Relaxed structures from a DFT study of an O vacancy in a stack of amorphous Al2O3 between TiN(001) electrodes

They can include metastable forms and reference structures, such as a clean host or a free molecule. Learned potentials proposed many of the starting structures, and made any amorphous part.

A periodic cell (Al68N65O101Ti65), relaxed in r2SCAN:
299
Lattice="10.79 0 0 0 10.79 0 0.0712 -0.8978 25.9764" pbc="T T T"
N 6.671 0.221 0.043
N 8.291 2.712 0.029
Ti 10.277 3.108 0.021
Ti 1.203 5.692 0.042
N 0.83 7.699 0.017
N 9.117 9.345 0.032
Ti 8.694 0.621 0.062
Ti 2.068 1.433 0.087
Ti 5.498 6.493 0.066
N 7.476 6.903 0.08
Ti 9.504 7.311 0.052
Ti 2.897 8.153 0.094
Ti 7.114 8.976 0.137
Ti 0.348 9.697 0.117
Ti 4.633 10.623 0.094
Ti 1.654 3.559 2.049
Ti 3.323 6.043 2.014
Ti 6.647 0.252 2.15
N 8.722 0.652 2.143
Ti 10.79 1.084 2.104
N 2.072 1.486 2.107
Ti 4.142 1.908 2.064
N 6.225 2.317 2.091
Ti 8.303 2.734 2.137
N 10.372 3.145 2.091
N 3.735 3.976 2.058
Ti 5.812 4.391 2.104
N 7.882 4.799 2.117
Ti 9.954 5.203 2.077
N 1.246 5.629 2.081
N 5.4 6.463 2.119
N 9.547 7.285 2.144
Ti 0.844 7.693 2.123
N 2.905 8.12 2.126
Ti 4.98 8.543 2.092
N 7.057 8.955 2.136
N 0.421 9.779 2.148
Ti 2.491 10.195 2.082
N 4.568 10.621 2.118
Ti 7.467 6.868 2.155
Ti 9.14 9.355 2.167
N 10.788 1.078 4.219
Ti 2.075 1.492 4.194
N 4.151 1.912 4.215
Ti 6.222 2.328 4.237
N 8.299 2.735 4.231
Ti 10.376 3.159 4.22
N 1.661 3.568 4.209
Ti 3.731 3.987 4.207
N 5.805 4.395 4.217
Ti 7.88 4.807 4.248
N 9.962 5.221 4.232
Ti 1.257 5.643 4.217
N 3.317 6.051 4.219
Ti 5.373 6.462 4.215
Ti 2.91 8.123 4.214
N 4.983 8.546 4.207
Ti 0.421 9.788 4.236
N 2.492 10.206 4.207
Ti 4.554 10.625 4.212
N 6.641 0.25 4.252
Ti 8.723 0.667 4.257
N 7.471 6.884 4.254
Ti 9.554 7.285 4.271
N 0.828 7.708 4.253
Ti 7.054 8.958 4.261
N 9.126 9.377 4.269
N 4.557 -0.159 6.309
Ti 10.79 1.095 6.341
N 2.07 1.502 6.293
N 6.22 2.327 6.323
Ti 8.297 2.742 6.341
N 10.375 3.166 6.343
N 3.729 3.982 6.329
Ti 5.784 4.39 6.331
N 7.885 4.821 6.34
N 1.247 5.645 6.332
N 5.388 6.473 6.324
N 9.546 7.308 6.337
N 2.904 8.133 6.317
Ti 4.98 8.556 6.333
N 7.05 8.968 6.341
N 0.415 9.793 6.336
Ti 2.493 10.215 6.336
Ti 6.63 0.241 6.354
N 8.713 0.669 6.362
Ti 4.138 1.922 6.352
Ti 1.666 3.597 6.364
Ti 9.99 5.251 6.38
Ti 3.3 6.035 6.417
Ti 7.475 6.909 6.361
Ti 0.827 7.697 6.377
Ti 9.121 9.376 6.369
Ti 4.493 -0.215 8.334
Ti 2.015 1.397 8.322
Ti 5.411 6.466 8.33
Ti 9.55 7.33 8.327
Ti 2.941 8.221 8.338
Ti 8.787 0.726 8.397
Ti 6.281 2.405 8.353
Ti 10.284 3.132 8.385
Ti 3.814 3.997 8.386
Ti 7.835 4.774 8.361
Ti 1.267 5.701 8.387
Ti 6.953 8.959 8.362
Ti 0.452 9.843 8.35
N 10.782 1.091 8.507
N 8.294 2.75 8.513
N 1.641 3.584 8.54
N 5.816 4.409 8.492
N 4.967 8.551 8.484
N 2.479 10.207 8.498
N 6.621 0.247 8.565
N 4.149 1.896 8.55
N 9.954 5.295 8.599
N 7.457 6.91 8.618
N 9.13 9.361 8.604
N 0.828 7.764 8.671
N 3.351 6.077 8.759
Al 6.613 0.381 10.439
Al 1.62 3.297 10.387
O 2.09 1.518 10.477
Al 4.126 1.861 10.502
O 3.51 3.633 10.539
Al 7.387 6.934 10.537
O 4.674 0.017 10.575
O 8.517 0.316 10.571
O 6.174 2.242 10.565
O 10.54 3.573 10.563
O 8.002 5.069 10.613
Al 9.92 5.333 10.569
Al 3.67 6.423 10.577
O 7.234 8.857 10.64
Al 9.097 9.344 10.551
O 0.962 5.99 10.67
Al 0.953 7.865 10.654
O 2.859 8.1 10.725
O 0.25 9.597 10.693
O 5.471 6.547 10.828
O 9.419 7.338 10.801
Al 1.072 0.308 11.311
Al 7.167 3.607 11.305
Al 3.806 9.479 11.422
O 10.591 1.21 12.098
O 8.47 2.688 12.058
O 3.206 5.657 12.112
O 1.54 3.623 12.189
O 2.433 -0.388 12.302
O 6.759 0.177 12.274
Al 8.717 0.909 12.25
O 4.205 2.056 12.344
Al 10.309 2.993 12.264
Al 3.4 3.784 12.36
Al 1.314 5.644 12.449
O 6.083 4.523 12.529
O 7.405 7.107 12.49
O 5.072 8.776 12.473
Al 6.945 9.078 12.537
O 10.095 5.437 12.591
Al 5.768 6.337 12.604
O 8.88 9.225 12.595
O 0.718 7.571 12.686
Al 9.384 7.27 12.803
Al 5.478 1.077 13.174
Al 2.844 -0.266 14.034
O 8.865 0.611 14.004
O 6.382 2.16 14.138
O 10.054 3.069 14.082
Al 5.738 3.699 14.064
O 3.956 3.886 14.121
O 1.519 5.112 14.123
O 4.561 -0.052 14.152
O 5.096 6.898 14.175
Al 1.205 8.221 14.297
O 2.892 8.778 14.348
Al 4.836 8.766 14.348
O 6.74 9.264 14.441
Al 9.053 9.649 14.494
O 9.341 7.816 14.615
Al 10.755 4.556 14.672
O 0.315 9.794 14.741
Al 9.168 1.904 15.126
Al 2.654 4.098 15.343
O 6.323 4.78 15.333
O 2.46 0.642 15.542
O 9.471 5.374 15.559
Al 4.929 5.903 15.593
O 0.909 7.147 15.646
Al 0.815 0.077 16.041
O 0.987 3.819 16.019
O 3.241 5.617 16.009
O 8.406 -0.483 16.16
Al 7.955 4.697 16.174
Al 9.973 7.028 16.19
O 4.89 9.026 16.224
Al 6.523 9.967 16.18
O 10.489 1.441 16.318
O 8.113 2.878 16.253
O 5.838 0.924 16.575
Al 4.018 1.226 16.558
O 3.509 2.955 16.707
Al 1.881 6.199 17.006
O 5.245 6.535 17.181
Al 0.354 2.817 17.282
Al 6.811 2.199 17.372
O 9.853 8.441 17.352
O 7.795 5.712 17.541
Al 4.242 7.985 17.525
O 1.094 10.142 17.649
O 2.49 7.776 17.674
O 0.246 6.444 17.8
Al 8.729 9.703 17.811
O 6.984 9.347 17.884
O 6.025 3.639 18.047
Al 0.764 8.334 18.099
O 3.777 0.586 18.182
Al 6.228 5.436 18.19
O 1.562 2.116 18.326
O 1.967 4.844 18.264
O 10.083 3.719 18.369
Al 2.912 3.38 18.477
Al 2.076 0.46 18.609
O 7.909 1.454 18.665
Al 0.246 5.196 19.117
O 4.756 8.033 19.204
Al 8.917 2.791 19.341
Al 6.28 8.836 19.412
O 9.267 9.91 19.522
O 5.462 5.461 19.779
O 0.502 8.312 19.861
O 5.728 1.863 19.962
O 3.748 3.23 20.027
O 9.653 6.129 20.026
Al 6.984 0.734 20.149
Al 5.702 3.64 20.113
O 7.75 3.852 20.096
O 5.727 -0.506 20.177
O 2.508 0.22 20.219
Al 4.317 0.716 20.16
O 7.548 7.946 20.187
Al 9.453 7.969 20.241
O 10.009 1.914 20.424
Al 4.498 6.781 20.519
O 0.899 4.421 20.626
O 2.771 6.688 20.667
Al 9.647 0.211 20.93
Al 8.642 5.079 21.034
Al 1.729 8.005 21.138
O 7.964 0.343 21.548
Al 0.182 3.012 21.547
Al 2.041 0.358 21.942
O 4.001 1.085 21.947
O 5.563 3.654 21.937
O 5.359 7.525 21.869
O 0.184 0.015 22
O 1.755 2.288 22.02
Al 3.76 3.057 22.004
Al 1.63 5.371 21.959
O 7.476 5.868 22.049
Al 7.284 7.652 21.982
O 9.174 8.166 21.997
O 9.63 4.057 22.067
O 2.392 9.305 22.073
O 0.83 6.924 22.226
O 3.232 4.806 22.428
Al 6.592 4.628 23.049
Al 10.357 7.651 23.226
Al 7.401 -0.214 23.273
O 6.833 8.81 23.32
O 0.945 4.382 23.522
Al 5.063 8.146 23.596
O 1.998 0.345 23.837
Al 4.425 0.87 23.774
O 6.21 0.962 23.817
O 3.574 2.623 23.828
Al 9.769 4.479 23.844
O 3.309 7.382 23.843
Al 10.733 0.117 23.869
O 10.689 2.008 23.881
Al 1.64 2.62 23.907
Al 3.726 5.611 23.911
O 5.478 5.661 23.933
Al 2.462 9.194 23.892
O 4.296 9.77 23.891
O 8.97 -0.228 23.997
O 7.957 4.026 23.988
O 9.651 6.277 24
O 0.515 8.972 23.989
N 3.376 5.16 25.707
N 4.232 0.969 25.831
N 10.017 4.29 25.822
N 5.134 7.703 25.793
N 10.859 0.145 25.918
N 1.726 2.648 25.85
N 5.88 3.484 25.937
N 2.54 9.269 25.889
Ti 6.369 1.403 25.966
Ti 3.894 3.054 25.965
Ti 7.883 3.872 25.973

A periodic cell (Al68N65O101Ti65), relaxed in HSE06:
299
Lattice="10.79 0 0 0 10.79 0 0.0712 -0.8978 25.9764" pbc="T T T"
Ti 6.312 2.326 0.019
Ti 3.851 3.927 0.012
Ti 7.806 4.769 0.014
N 0.836 7.701 0.028
N 6.681 0.208 0.075
Ti 8.684 0.604 0.092
Ti 2.065 1.411 0.117
N 8.298 2.713 0.055
Ti 10.267 3.108 0.057
Ti 1.22 5.718 0.059
Ti 5.487 6.467 0.099
N 7.475 6.913 0.128
Ti 9.541 7.334 0.08
Ti 2.867 8.174 0.118
N 9.108 9.351 0.061
Ti 0.337 9.684 0.146
Ti 4.658 10.641 0.126
Ti 7.138 8.966 0.178
Ti 3.339 6.043 2.012
Ti 0.029 1.108 2.14
N 2.078 1.484 2.127
Ti 4.122 1.906 2.074
N 6.231 2.315 2.103
N 10.377 3.148 2.102
Ti 1.634 3.562 2.068
N 3.743 3.977 2.066
Ti 5.831 4.407 2.128
N 7.888 4.796 2.131
Ti 9.954 5.187 2.12
N 1.251 5.633 2.091
N 5.41 6.46 2.139
Ti 0.855 7.68 2.137
N 2.913 8.118 2.139
Ti 5.004 8.537 2.142
Ti 2.52 10.195 2.074
N 4.568 10.622 2.135
Ti 6.63 0.236 2.175
N 8.732 0.655 2.162
Ti 8.343 2.723 2.152
Ti 7.465 6.884 2.175
N 9.553 7.283 2.158
N 7.062 8.956 2.162
Ti 9.129 9.356 2.2
N 0.432 9.775 2.166
Ti 4.55 -0.141 4.205
N 10.791 1.076 4.232
Ti 2.071 1.454 4.192
N 4.157 1.906 4.217
Ti 6.261 2.344 4.245
N 8.313 2.728 4.234
Ti 10.351 3.164 4.192
N 1.666 3.564 4.209
Ti 3.775 3.958 4.214
N 5.809 4.392 4.222
N 9.968 5.219 4.215
Ti 1.29 5.671 4.219
N 3.326 6.048 4.212
Ti 5.366 6.436 4.214
Ti 2.892 8.156 4.22
N 4.992 8.544 4.211
Ti 0.444 9.759 4.237
N 2.5 10.21 4.21
N 6.653 0.241 4.264
Ti 8.738 0.666 4.28
Ti 7.853 4.787 4.261
N 7.477 6.885 4.258
Ti 9.568 7.285 4.278
N 0.828 7.702 4.257
Ti 7.064 8.956 4.282
N 9.13 9.373 4.295
N 4.567 -0.163 6.305
Ti 10.796 1.095 6.327
N 2.08 1.498 6.287
Ti 4.142 1.951 6.34
N 6.228 2.32 6.309
Ti 1.685 3.596 6.333
N 3.737 3.977 6.296
Ti 5.763 4.402 6.31
N 7.889 4.817 6.338
Ti 10.025 5.234 6.313
N 1.25 5.642 6.307
N 5.386 6.467 6.316
N 2.904 8.118 6.311
Ti 4.999 8.534 6.297
N 7.059 8.951 6.347
N 0.413 9.787 6.339
Ti 6.657 0.193 6.353
N 8.728 0.668 6.369
Ti 8.303 2.722 6.353
N 10.387 3.16 6.353
Ti 3.292 5.996 6.387
Ti 7.486 6.934 6.384
N 9.56 7.295 6.357
Ti 0.821 7.685 6.38
Ti 9.115 9.38 6.368
Ti 2.492 10.213 6.363
Ti 4.462 -0.219 8.322
Ti 2.007 1.372 8.306
Ti 6.324 2.397 8.322
Ti 3.827 3.958 8.338
Ti 7.89 4.762 8.347
Ti 1.215 5.686 8.348
Ti 5.41 6.445 8.327
Ti 2.934 8.258 8.333
Ti 8.825 0.738 8.393
Ti 10.277 3.232 8.425
N 9.956 5.257 8.411
Ti 9.531 7.239 8.36
N 4.981 8.55 8.414
Ti 6.961 8.962 8.36
Ti 0.483 9.777 8.362
N 6.655 0.235 8.544
N 10.798 1.082 8.477
N 4.16 1.896 8.484
N 8.33 2.74 8.525
N 1.667 3.593 8.503
N 5.823 4.394 8.457
N 2.471 10.212 8.519
N 3.355 6.063 8.578
N 7.452 6.898 8.625
N 0.804 7.71 8.636
N 9.13 9.368 8.592
O 4.661 -0.032 10.447
O 2.186 1.577 10.391
Al 4.127 1.838 10.443
Al 1.641 3.377 10.426
Al 3.427 6.324 10.437
Al 6.621 0.322 10.45
O 6.124 2.193 10.454
O 10.635 3.597 10.501
O 3.581 3.758 10.468
Al 7.196 6.906 10.537
O 7.86 5.042 10.643
O 5.352 6.554 10.636
O 2.879 8.099 10.552
O 7.227 8.871 10.585
Al 9.105 9.343 10.613
O 0.278 9.616 10.609
O 8.558 0.375 10.658
O 1.494 5.961 10.701
Al 0.81 7.784 10.698
O 9.63 7.516 10.893
Al 1.218 0.252 11.134
Al 6.853 3.624 11.237
Al 3.804 9.428 11.33
Al 9.393 4.366 11.445
O 8.37 2.939 11.933
O 0.055 1.233 12.024
Al 9.057 1.287 12.138
O 2.504 10.345 12.135
O 6.563 0.078 12.22
O 4.3 2.064 12.244
O 1.863 3.506 12.234
O 3.509 5.808 12.217
Al 3.721 3.819 12.318
O 5.756 4.465 12.415
O 7.216 7.109 12.417
O 4.988 8.611 12.415
Al 1.674 5.855 12.501
Al 5.279 6.636 12.501
Al 6.872 9.098 12.572
O 8.784 9.176 12.633
O 0.963 7.544 12.672
O 9.806 5.475 12.81
Al 9.129 7.263 12.797
Al 5.484 1.082 13.172
Al 1.005 2.196 13.235
O 8.945 0.696 13.849
Al 2.705 0.085 13.948
O 10.265 2.964 14.043
O 1.491 5.092 14.034
O 4.473 0.023 14.098
O 6.435 2.205 14.052
Al 5.76 3.736 14.056
O 3.988 3.874 14.164
O 4.957 7.005 14.246
Al 1.215 8.303 14.295
O 2.804 9.009 14.346
Al 4.667 8.899 14.397
O 6.575 9.303 14.431
Al 9.129 9.71 14.43
Al 10.645 4.657 14.46
O 9.291 7.83 14.59
O 0.235 9.803 14.8
Al 9.229 1.887 15.113
Al 2.644 4.043 15.348
O 6.338 4.837 15.291
O 9.447 5.38 15.545
Al 4.884 5.91 15.57
O 0.897 7.159 15.595
O 2.572 0.522 15.84
O 0.957 3.924 16.001
O 3.198 5.593 15.98
O 8.389 -0.428 16.075
Al 0.877 0.078 16.079
Al 9.967 7.051 16.139
O 8.13 2.885 16.202
Al 7.947 4.716 16.166
Al 6.486 9.975 16.15
O 10.518 1.447 16.337
O 4.836 9.075 16.284
O 5.829 0.943 16.572
Al 4.016 1.232 16.657
O 3.502 2.974 16.761
Al 1.831 6.163 16.958
O 5.193 6.507 17.179
Al 6.832 2.205 17.334
Al 0.378 2.87 17.252
O 9.846 8.457 17.32
O 7.761 5.696 17.547
Al 4.206 7.968 17.522
O 2.46 7.74 17.666
Al 8.743 9.741 17.749
O 1.065 10.141 17.722
O 0.216 6.452 17.773
O 7.009 9.365 17.842
O 6.041 3.615 18.056
Al 0.75 8.33 18.094
Al 6.194 5.416 18.172
O 3.815 0.694 18.324
O 1.542 2.142 18.348
O 1.941 4.851 18.284
O 10.081 3.729 18.372
Al 2.898 3.388 18.506
Al 2.078 0.487 18.625
O 7.896 1.472 18.659
Al 0.234 5.21 19.098
O 4.765 8.032 19.195
Al 8.908 2.807 19.327
Al 6.287 8.859 19.365
O 9.254 9.929 19.502
O 5.459 5.458 19.781
O 0.488 8.296 19.867
O 9.648 6.135 20.033
O 5.731 -0.49 20.147
O 5.753 1.887 20.074
O 3.748 3.237 20.066
Al 5.723 3.653 20.149
O 7.763 3.858 20.131
Al 6.991 0.738 20.151
Al 4.309 0.764 20.173
O 7.536 7.972 20.189
Al 9.439 7.977 20.233
O 2.473 0.247 20.255
O 9.994 1.929 20.424
Al 4.51 6.793 20.513
O 0.901 4.454 20.636
O 2.783 6.7 20.721
Al 9.646 0.219 20.917
Al 8.659 5.085 21.055
Al 1.716 8.017 21.147
Al 0.185 3.035 21.497
O 7.97 0.337 21.559
O 5.357 7.517 21.885
O 0.155 0.041 22.034
Al 2.017 0.375 21.966
O 3.983 1.102 21.98
Al 3.778 3.072 22.034
O 5.568 3.696 21.98
Al 1.656 5.401 21.955
Al 7.278 7.668 21.972
O 9.17 8.162 22
O 1.715 2.309 22.071
O 9.658 4.07 22.102
O 7.495 5.884 22.072
O 2.365 9.313 22.1
O 0.832 6.934 22.248
O 3.227 4.805 22.475
Al 6.608 4.66 23.077
Al 10.352 7.657 23.234
Al 7.406 -0.205 23.279
O 6.824 8.826 23.315
O 0.958 4.413 23.612
Al 5.06 8.164 23.591
Al 4.424 0.875 23.79
Al 10.725 0.132 23.899
O 1.979 0.342 23.87
O 6.212 0.958 23.86
Al 1.625 2.646 23.942
O 3.574 2.624 23.866
Al 9.802 4.489 23.876
Al 3.735 5.622 23.942
O 3.321 7.392 23.887
Al 2.451 9.209 23.911
O 4.291 9.777 23.921
O 8.959 -0.219 24.047
O 10.683 2.014 23.979
O 7.971 4.053 24.031
O 5.488 5.674 23.981
O 9.664 6.292 24.048
O 0.499 8.974 24.028
N 3.384 5.165 25.743
N 4.237 0.965 25.865
N 1.743 2.646 25.895
N 10.032 4.289 25.872
N 5.146 7.709 25.856
N 2.542 9.278 25.909
N 10.857 0.147 25.967
N 5.885 3.486 25.953

A periodic cell (Al68N65O101Ti65), relaxed in HSE06:
299
Lattice="10.79 0 0 0 10.79 0 0.0712 -0.8978 25.9764" pbc="T T T"
Ti 6.304 2.319 0.022
N 8.292 2.716 0.045
Ti 3.841 3.942 0.02
Ti 7.798 4.759 0.028
N 0.827 7.701 0.018
N 6.677 0.214 0.06
Ti 8.671 0.637 0.094
Ti 2.063 1.412 0.123
Ti 10.26 3.126 0.058
Ti 1.216 5.723 0.08
Ti 5.48 6.494 0.101
N 7.468 6.916 0.12
Ti 9.546 7.317 0.079
Ti 2.846 8.168 0.12
N 9.108 9.351 0.061
Ti 0.335 9.674 0.145
Ti 4.661 10.633 0.126
Ti 7.142 8.972 0.172
Ti 3.328 6.028 2.005
Ti 0.03 1.112 2.125
N 2.071 1.487 2.131
Ti 4.103 1.921 2.073
N 6.222 2.319 2.102
Ti 8.332 2.733 2.149
N 10.366 3.148 2.108
Ti 1.627 3.545 2.073
N 3.733 3.978 2.076
Ti 5.823 4.418 2.117
N 7.882 4.798 2.132
Ti 9.947 5.185 2.088
N 1.242 5.629 2.097
N 5.401 6.457 2.14
Ti 0.838 7.689 2.137
N 2.904 8.119 2.136
Ti 5.005 8.527 2.123
Ti 2.505 10.211 2.074
N 4.559 10.624 2.131
Ti 6.624 0.231 2.168
N 8.724 0.655 2.155
Ti 7.461 6.887 2.173
N 9.547 7.284 2.158
N 7.055 8.958 2.158
Ti 9.121 9.355 2.187
N 0.422 9.781 2.16
N 10.781 1.075 4.218
Ti 2.067 1.457 4.181
N 4.145 1.905 4.223
Ti 6.24 2.339 4.241
N 8.297 2.728 4.229
Ti 10.341 3.172 4.21
N 1.659 3.561 4.211
Ti 3.765 3.969 4.207
N 5.795 4.394 4.216
Ti 7.84 4.777 4.248
N 9.962 5.217 4.234
Ti 1.288 5.674 4.207
N 3.316 6.044 4.222
Ti 5.34 6.443 4.211
Ti 2.887 8.143 4.221
N 4.985 8.543 4.207
Ti 0.432 9.759 4.231
N 2.492 10.209 4.208
Ti 4.547 10.634 4.202
N 6.638 0.24 4.256
Ti 8.715 0.68 4.263
N 7.468 6.882 4.25
Ti 9.57 7.268 4.283
N 0.824 7.702 4.254
Ti 7.053 8.957 4.268
N 9.119 9.375 4.273
N 4.553 -0.165 6.3
Ti 6.625 0.197 6.338
N 8.711 0.662 6.343
Ti 10.793 1.095 6.323
N 2.065 1.493 6.282
Ti 4.111 1.935 6.346
N 6.21 2.315 6.307
Ti 8.296 2.727 6.337
N 10.371 3.156 6.328
Ti 1.664 3.601 6.341
N 3.722 3.969 6.304
Ti 5.763 4.391 6.32
N 7.883 4.814 6.328
N 1.235 5.639 6.3
N 5.38 6.461 6.31
N 9.554 7.295 6.311
N 2.897 8.116 6.305
Ti 4.996 8.534 6.311
N 7.05 8.954 6.325
Ti 9.1 9.36 6.348
N 0.41 9.779 6.322
Ti 10.011 5.242 6.373
Ti 3.267 5.994 6.434
Ti 7.49 6.93 6.353
Ti 0.814 7.672 6.366
Ti 2.497 10.206 6.358
Ti 4.453 -0.226 8.317
Ti 2 1.343 8.307
Ti 6.294 2.41 8.322
Ti 7.819 4.732 8.328
Ti 5.413 6.426 8.295
Ti 9.54 7.303 8.292
Ti 2.939 8.241 8.313
Ti 6.92 8.949 8.331
Ti 0.478 9.824 8.323
Ti 8.788 0.731 8.358
Ti 10.257 3.135 8.354
Ti 3.822 3.962 8.356
Ti 1.286 5.694 8.356
N 6.611 0.232 8.53
N 10.772 1.081 8.474
N 4.14 1.879 8.522
N 8.298 2.727 8.504
N 1.63 3.572 8.511
N 5.805 4.396 8.474
N 4.965 8.532 8.458
N 2.471 10.194 8.517
N 9.953 5.279 8.569
N 7.449 6.888 8.576
N 0.826 7.743 8.63
N 9.128 9.347 8.551
N 3.362 6.064 8.727
Al 6.602 0.413 10.4
Al 1.613 3.277 10.356
O 8.501 0.3 10.528
O 2.076 1.496 10.458
Al 4.101 1.843 10.478
O 6.177 2.242 10.525
O 3.493 3.613 10.505
O 10.529 3.557 10.546
Al 9.925 5.319 10.538
Al 7.395 6.894 10.493
O 7.234 8.811 10.543
Al 9.09 9.334 10.48
O 4.663 0.003 10.556
O 8.015 5.041 10.586
O 0.951 5.975 10.638
Al 3.682 6.413 10.552
Al 0.948 7.85 10.614
O 2.861 8.081 10.697
O 0.243 9.581 10.651
O 5.489 6.494 10.804
O 9.444 7.335 10.765
Al 1.09 0.265 11.315
Al 7.183 3.575 11.294
Al 3.799 9.463 11.435
O 8.469 2.63 12.047
O 10.588 1.166 12.079
O 3.196 5.635 12.072
O 6.732 0.15 12.228
Al 8.727 0.836 12.232
Al 10.304 2.939 12.234
O 1.53 3.61 12.16
O 4.2 2.06 12.309
Al 3.389 3.768 12.332
O 2.436 10.351 12.292
Al 1.311 5.611 12.403
O 7.434 7.104 12.434
O 5.112 8.694 12.4
Al 6.917 9.04 12.369
O 6.117 4.491 12.529
O 8.809 9.251 12.522
O 10.109 5.453 12.603
Al 5.816 6.308 12.582
O 0.702 7.579 12.656
Al 9.446 7.332 12.761
Al 5.414 1.02 13.146
O 4.508 -0.176 14.035
O 8.87 0.565 14.009
Al 5.717 3.655 14.047
Al 2.741 -0.408 14.105
O 6.299 2.092 14.14
O 10.06 3.066 14.053
O 3.937 3.89 14.106
O 1.514 5.123 14.087
O 5.195 6.865 14.164
Al 1.321 8.171 14.246
O 3.031 8.593 14.254
Al 4.864 8.732 14.289
O 6.776 9.278 14.413
Al 8.588 9.618 14.472
Al 10.718 4.603 14.596
O 9.374 7.96 14.591
O 0.926 9.915 14.632
Al 9.224 1.877 15.107
Al 2.628 4.142 15.321
O 6.312 4.723 15.33
O 9.443 5.445 15.498
O 2.643 0.685 15.635
Al 4.931 5.875 15.571
O 0.906 7.166 15.612
O 0.952 3.877 15.996
O 3.223 5.661 15.975
Al 0.981 0.126 16.06
Al 7.961 4.699 16.142
Al 9.984 7.098 16.149
O 8.293 -0.456 16.188
O 8.155 2.867 16.225
O 4.917 8.994 16.215
O 10.561 1.431 16.283
Al 6.441 10.003 16.277
O 5.814 0.953 16.613
Al 4.023 1.343 16.647
O 3.5 3.058 16.753
Al 1.857 6.219 16.986
O 5.236 6.492 17.171
Al 0.357 2.852 17.262
O 9.884 8.525 17.307
Al 6.854 2.208 17.363
O 7.788 5.694 17.516
Al 4.25 7.947 17.513
O 2.49 7.783 17.659
O 1.154 10.175 17.675
O 0.223 6.488 17.783
Al 8.711 9.724 17.825
O 6.967 9.365 17.94
O 6.053 3.617 18.059
Al 0.774 8.369 18.107
Al 6.233 5.408 18.18
O 3.798 0.716 18.278
O 1.552 2.156 18.328
O 1.935 4.881 18.269
O 10.078 3.727 18.37
Al 2.894 3.428 18.511
Al 2.089 0.515 18.653
O 7.911 1.465 18.684
Al 0.231 5.226 19.112
O 4.762 8.021 19.195
Al 8.918 2.81 19.36
Al 6.258 8.851 19.462
O 9.275 9.92 19.535
O 5.468 5.463 19.775
O 0.508 8.318 19.871
O 5.751 1.896 20.049
O 9.647 6.149 20.034
O 3.747 3.245 20.053
O 7.761 3.876 20.119
O 5.702 -0.476 20.192
Al 6.98 0.741 20.177
Al 4.309 0.786 20.194
Al 5.714 3.661 20.154
O 7.549 7.977 20.222
O 2.496 0.256 20.262
Al 9.457 7.988 20.27
O 10 1.931 20.45
Al 4.506 6.784 20.526
O 0.887 4.445 20.636
O 2.784 6.706 20.693
Al 9.642 0.226 20.953
Al 8.65 5.098 21.059
Al 1.733 8.014 21.159
O 7.962 0.335 21.57
Al 0.18 3.036 21.561
O 5.362 7.538 21.876
O 0.168 0.037 22.039
Al 2.024 0.377 21.98
O 3.993 1.119 21.985
O 5.559 3.7 21.976
Al 1.619 5.374 21.989
Al 7.287 7.666 22.004
O 9.18 8.168 22.023
O 1.737 2.307 22.061
Al 3.765 3.076 22.051
O 9.63 4.075 22.096
O 7.484 5.886 22.075
O 2.374 9.319 22.101
O 0.831 6.934 22.245
O 3.22 4.818 22.466
Al 6.598 4.66 23.086
Al 7.395 -0.211 23.307
Al 10.364 7.659 23.253
O 6.828 8.815 23.339
O 0.935 4.392 23.549
Al 5.059 8.149 23.618
Al 4.416 0.877 23.809
Al 10.725 0.132 23.913
O 1.996 0.355 23.869
O 6.204 0.964 23.853
O 10.683 2.016 23.94
Al 1.629 2.629 23.949
O 3.57 2.636 23.869
Al 9.77 4.49 23.876
Al 3.728 5.626 23.942
O 3.31 7.393 23.878
Al 2.46 9.211 23.918
O 4.295 9.774 23.92
O 8.96 -0.22 24.038
O 7.956 4.048 24.026
O 5.48 5.695 23.965
O 9.656 6.29 24.036
O 0.511 8.98 24.025
N 3.38 5.17 25.736
N 5.141 7.712 25.836
N 4.23 0.967 25.86
N 1.729 2.651 25.89
N 10.023 4.296 25.855
N 2.54 9.278 25.909
N 10.854 0.152 25.954
N 5.873 3.492 25.95
